Relaxed structures from a DFT study of SiHMe3 adsorbed on bare Co(0001)

They can include metastable forms and reference structures, such as a clean host or a free molecule. Learned potentials proposed many of the starting structures, and made any amorphous part.

A slab (C3Co64H10Si, net moment 105.5 μB), relaxed in vdW-DF2 with the first 32 atoms held:
78
Lattice="10.2031 0 0 -5.1016 8.8362 0 0 0 27.9585" pbc="T T F"
Co 0 1.472 5.178
Co 2.55 1.472 5.178
Co 5.102 1.472 5.178
Co 7.652 1.472 5.178
Co -1.276 3.681 5.178
Co 1.276 3.681 5.178
Co 3.826 3.681 5.178
Co 6.377 3.681 5.178
Co -2.55 5.891 5.178
Co 0 5.891 5.178
Co 2.55 5.891 5.178
Co 5.102 5.891 5.178
Co -3.826 8.1 5.178
Co -1.276 8.1 5.178
Co 1.276 8.1 5.178
Co 3.826 8.1 5.178
Co 1.276 0.736 7.249
Co 3.826 0.736 7.249
Co 6.377 0.736 7.249
Co 8.928 0.736 7.249
Co 0 2.945 7.249
Co 2.55 2.945 7.249
Co 5.102 2.945 7.249
Co 7.652 2.945 7.249
Co -1.276 5.155 7.249
Co 1.276 5.155 7.249
Co 3.826 5.155 7.249
Co 6.377 5.155 7.249
Co -2.55 7.363 7.249
Co 0 7.363 7.249
Co 2.55 7.363 7.249
Co 5.102 7.363 7.249
Co 0.014 1.466 9.359
Co 2.556 1.484 9.369
Co 5.111 1.466 9.351
Co 7.663 1.467 9.354
Co -1.266 3.676 9.356
Co 1.299 3.67 9.364
Co 3.823 3.668 9.363
Co 6.387 3.679 9.353
Co -2.538 5.888 9.364
Co 0.009 5.885 9.355
Co 2.56 5.886 9.351
Co 5.109 5.891 9.361
Co -3.816 8.094 9.358
Co -1.267 8.091 9.36
Co 1.286 8.095 9.352
Co 3.838 8.092 9.359
Co 3.843 0.742 11.343
Co 8.919 0.741 11.347
Co 0.012 2.942 11.345
Co 5.104 2.945 11.347
Co 1.281 5.149 11.347
Co 3.837 5.15 11.341
Co 2.562 7.36 11.343
Co 1.288 0.741 11.386
Co 6.385 0.729 11.351
Co 7.661 2.943 11.358
Co 6.387 5.134 11.354
Co -1.269 5.155 11.356
Co -2.535 7.352 11.396
Co 0.004 7.359 11.353
Co 5.101 7.356 11.395
Co 2.551 2.945 11.488
H -3.82 8.091 12.375
Si 2.518 3.002 13.921
H 3.522 5.297 14.339
H 4.005 0.995 14.375
H 0.845 1.159 14.421
H 4.96 2.483 14.376
H 0.033 2.729 14.362
H 1.756 5.385 14.353
C 2.613 4.771 14.644
C 4 2.049 14.667
C 0.947 2.216 14.677
H 2.618 4.694 15.739
H 3.924 2.096 15.761
H 1.017 2.295 15.769
